Relaxed crystal structures

Y2Mn3Co14 (R-3m), relaxed in r2SCAN:
{"group": "R-3m", "cell": {"a": 8.338, "c": 12.414}, "sites": [["Y", "6c", 0, 0, 0.3343], ["Co", "6c", 0, 0, 0.0905], ["Mn", "9d", 0.5, 0, 0.5], ["Co", "18f", 0.2906, 0, 0], ["Co", "18h", 0.4959, 0.5041, 0.1621]]}

YMnNi4 (Cmmm), relaxed in r2SCAN:
{"group": "Cmmm", "cell": {"a": 4.922, "b": 8.495, "c": 3.997}, "sites": [["Y", "2a", 0, 0, 0], ["Mn", "2c", 0.5, 0, 0.5], ["Ni", "4f", 0.25, 0.25, 0.5], ["Ni", "4i", 0, 0.3259, 0]]}

Y2Mn2Co15 (P63/mmc), relaxed in r2SCAN:
{"group": "P6_3/mmc", "cell": {"a": 8.323, "c": 8.14}, "sites": [["Y", "2b", 0, 0, 0.25], ["Y", "2d", "1/3", "2/3", 0.75], ["Mn", "4f", "1/3", "2/3", 0.0965], ["Co", "6g", 0.5, 0, 0], ["Co", "12j", 0.3279, 0.9511, 0.25], ["Co", "12k", 0.1626, 0.3252, 0.9817]]}

YMnCo4 (Cmmm), relaxed in r2SCAN:
{"group": "Cmmm", "cell": {"a": 4.836, "b": 8.992, "c": 4}, "sites": [["Y", "2a", 0, 0, 0], ["Mn", "2c", 0.5, 0, 0.5], ["Co", "4f", 0.25, 0.25, 0.5], ["Co", "4i", 0, 0.3243, 0]]}
